Relaxed structures: C2/c Y2SiO5(20-1) on C2/c Y2GeO5(20-1)

1 cell of Y2SiO5(20-1) on 1 of Y2GeO5(20-1), with [010] along [010]; the film is strained by +1.5% and +1.2% in the plane and −0.8% along its normal. The learned potential PET-MAD placed the film on the substrate, for up to three pairs of terminations. DFT then relaxed up to 6 Å on each side of the interface, with the rest of the substrate held and the rest of the film rigid, and the same atoms of each slab alone.

The interface (10 Ge, 110 O, 12 Si and 44 Y atoms), relaxed in r2SCAN+rVV10:
176
Lattice="6.8037 0 0 -3.4019 9.0443 0 0 0 51.84" pbc="T T F"
O 0.301 5.425 6.54
O -0.327 1.491 7.263
Y 1.761 0.901 7.634
O -0.472 7.994 7.631
O 1.775 3.167 7.676
Ge 0.658 6.602 7.731
Y -0.344 3.691 7.79
O 4.326 4.53 8.093
O 2.235 7.182 8.306
O 3.589 1.698 8.674
Ge 3.144 3.412 8.731
Y -2.224 6.673 8.786
Y 5.419 0.47 8.852
O -0.024 5.78 9.194
O -2.587 8.91 9.247
O -0.847 2.582 9.761
O 2.55 3.972 10.271
O 4.052 6.583 10.829
Y 1.677 5.991 10.992
O 2.001 8.642 11.126
Ge -0.627 2.994 11.422
Y -2.539 8.83 11.458
O 2.874 0.806 11.626
O 0.079 4.545 11.799
O 0.49 1.869 12.135
O 0.012 7.137 12.078
Y 2.511 2.922 12.295
Ge 0.647 8.757 12.286
O 4.769 3.102 12.492
Y -1.752 5.701 12.614
O 2.731 5.162 12.834
O -2.347 7.795 13.418
O 4.457 0.207 13.896
O 2.731 2.84 14.481
Y 5.051 2.301 14.7
O 4.769 4.899 14.823
Y 2.511 5.08 15.019
Ge -2.755 8.29 15.029
O 0.012 0.865 15.237
O 0.49 6.133 15.179
O -0.011 3.41 15.71
O 2.912 7.186 15.768
Ge -0.647 5.029 15.918
Y 0.891 8.239 15.928
O -1.368 8.419 16.125
Y 1.752 1.973 16.247
O 4.072 1.435 16.466
O 2.347 4.068 17.051
O -1.055 5.524 17.529
O 0.671 8.157 18.114
Y -1.649 7.618 18.333
O 2.034 1.172 18.455
Y 4.293 1.353 18.652
Ge 2.755 4.562 18.662
O -0.49 2.406 18.812
O 3.395 6.176 18.873
O 3.4 8.738 19.315
O 3.886 3.459 19.406
Ge 0.645 1.303 19.541
Y -0.893 4.513 19.565
O 1.368 4.691 19.752
Y 1.647 7.288 19.871
O -0.672 6.748 20.106
O 4.448 0.337 20.686
O 1.06 1.799 21.146
O -0.651 4.414 21.752
Y 1.657 3.881 21.966
O 1.377 6.464 22.066
Ge 4.055 0.82 22.301
Y -0.88 6.645 22.306
O -2.897 7.729 22.369
O 3.406 2.429 22.535
O 3.447 5.012 22.921
O -0.473 8.755 23.042
Ge 2.787 6.621 23.112
Y 0.909 0.781 23.171
O 5.452 0.936 23.376
Y 5.165 3.555 23.52
O 0.667 3.011 23.739
O -0.997 5.652 24.371
O 2.412 7.088 24.729
O 0.672 0.672 25.348
Y 5.168 0.079 25.571
O 5.362 2.703 25.715
Y 0.835 2.893 25.936
Si -0.595 6.107 25.877
O -0.026 7.633 26.009
O 2.942 3.788 26.052
O 0.503 5.077 26.508
O 3.464 1.231 26.597
Si 4.033 2.758 26.687
Y 2.61 5.969 26.68
O -1.917 6.132 26.864
Y -1.704 8.79 27.051
O 2.794 8.194 27.28
O 1.024 1.796 27.923
O 4.427 3.212 28.188
O 2.802 5.852 28.855
Y -1.704 5.254 29.062
O -1.899 7.897 29.227
Si 0.643 2.244 29.428
O 0.07 3.77 29.524
Y 2.631 8.074 29.467
O 0.524 8.97 29.573
O -0.444 1.215 30.072
O -0.003 6.41 30.095
Y 4.25 2.115 30.173
Si -0.57 7.938 30.199
O 1.976 2.288 30.395
Y 1.764 4.922 30.558
O 4.069 4.33 30.778
O 2.434 6.978 31.437
O -0.97 8.392 31.698
O 4.065 1.999 32.359
Y 1.763 1.405 32.575
O 1.972 4.047 32.739
Si 2.819 7.434 32.942
Y 4.248 4.222 32.964
O -0.453 5.128 33.067
O 3.405 8.951 33.053
O 0.053 2.582 33.592
O 3.908 6.405 33.585
Si 0.637 4.098 33.704
Y -0.79 7.314 33.685
O 1.484 7.488 33.907
Y 5.098 1.085 34.069
O 2.794 0.493 34.289
O 4.429 3.139 34.948
O 1.026 4.554 35.209
O -0.607 7.204 35.87
Y 1.7 6.609 36.086
O 4.89 0.208 36.25
Y 2.614 0.382 36.476
Si 4.043 3.597 36.452
O 0.51 1.29 36.579
O 3.454 5.113 36.561
O 2.955 2.568 37.097
O 3.409 7.787 37.104
Si 6.224 0.259 37.216
Y 0.851 3.475 37.196
O 5.378 3.654 37.417
Y -1.638 6.288 37.58
O 0.668 5.696 37.8
O -0.968 8.344 38.459
O 5.834 0.714 38.721
O 0.663 3.366 39.381
Y 5.165 2.772 39.597
O -1.43 5.413 39.761
Y 0.846 5.588 39.986
Si -0.582 8.8 39.964
O 3.405 1.273 40.075
O 2.949 6.494 40.089
O 3.399 3.957 40.45
O 0.558 7.778 40.523
Y 2.651 8.649 40.641
Si 4.018 5.44 40.708
O -1.878 8.816 40.997
Y 1.779 2.455 41.155
O -0.559 1.835 41.292
O 0.881 4.432 41.967
O 4.247 5.811 42.261
O 3.578 2.438 42.835
O 2.677 8.596 42.888
Y 5.792 1.783 43.319
Y -1.89 7.927 43.273
Si 0.338 4.958 43.405
O -0.139 6.534 43.355
O 1.303 1.387 43.654
O -0.819 3.958 43.967
Si 2.854 1.697 44.151
Y 3.78 4.659 44.203
O 3.566 0.202 44.306
O 1.632 5.158 44.377
Y 1.654 7.445 44.365
O 3.756 6.853 44.776
O 3.233 2.745 45.295

The strained slab of C2/c Y2SiO5(20-1) alone (60 O, 12 Si and 24 Y atoms), relaxed in r2SCAN+rVV10:
96
Lattice="6.8037 0 0 -3.4019 9.0443 0 0 0 33.6" pbc="T T F"
O -0.17 4.929 6.595
O 0.35 0.845 7.11
Y 5.061 0.262 7.523
O 5.019 2.541 7.486
O 0.262 7.449 7.577
Y 0.366 3.036 7.696
Si -0.529 5.993 7.733
O 2.568 3.752 7.924
O -2.077 6.351 8.203
O 3.248 1.17 8.518
Si 3.733 2.747 8.467
Y 2.379 5.947 8.553
Y -1.905 8.823 8.622
O 2.69 8.166 9.009
O 0.165 5.244 9.06
O 0.775 1.844 9.646
O 4.292 3.273 9.898
O 2.85 5.87 10.572
Y -1.618 5.257 10.729
O -1.835 7.92 10.859
Si 0.597 2.233 11.205
Y 2.688 8.101 11.255
O 0.6 8.968 11.34
O -0.035 3.717 11.436
O -0.419 1.171 11.91
Y 4.275 2.147 11.896
O 0.003 6.413 11.853
Si -0.539 7.95 11.899
O 1.976 2.286 12.098
Y 1.764 4.92 12.261
O 4.07 4.328 12.482
O 2.434 6.976 13.141
O -0.969 8.39 13.402
O 4.065 1.998 14.062
Y 1.763 1.404 14.278
O 1.972 4.045 14.443
Si 2.82 7.433 14.646
Y 4.248 4.22 14.667
O -0.453 5.126 14.77
O 3.405 8.949 14.757
O 0.053 2.58 15.295
O 3.908 6.403 15.289
Si 0.637 4.096 15.408
Y -0.79 7.312 15.388
O 1.484 7.486 15.61
Y 5.098 1.083 15.773
O 2.794 0.491 15.993
O 4.429 3.137 16.651
O 1.026 4.552 16.912
O -0.607 7.202 17.573
Y 1.7 6.607 17.789
O 4.89 0.206 17.953
Y 2.614 0.38 18.179
Si 4.043 3.596 18.156
O 0.511 1.288 18.282
O 3.455 5.111 18.264
O 2.955 2.566 18.8
O 3.409 7.786 18.808
Si 6.224 0.257 18.92
Y 0.851 3.473 18.899
O 5.378 3.652 19.121
Y -1.638 6.286 19.284
O 0.668 5.694 19.504
O -0.968 8.342 20.163
O 5.834 0.712 20.424
O 0.663 3.364 21.085
Y 5.165 2.77 21.301
O -1.429 5.412 21.465
Y 0.847 5.586 21.689
Si -0.582 8.799 21.668
O 3.405 1.271 21.779
O 2.949 6.492 21.793
O 3.4 3.955 22.154
O 0.558 7.776 22.227
Y 2.651 8.647 22.345
Si 4.018 5.438 22.412
O -1.878 8.814 22.701
Y 1.78 2.454 22.858
O -0.558 1.833 22.996
O 0.881 4.431 23.671
O 4.247 5.809 23.965
O 3.578 2.436 24.538
O 2.677 8.594 24.592
Y 5.793 1.782 25.022
Y -1.889 7.925 24.977
Si 0.338 4.956 25.108
O -0.138 6.532 25.058
O 1.303 1.385 25.358
O -0.818 3.957 25.67
Si 2.854 1.696 25.854
Y 3.78 4.657 25.907
O 3.566 0.2 26.009
O 1.632 5.156 26.081
Y 1.654 7.443 26.068
O 3.756 6.851 26.479
O 3.233 2.744 26.999
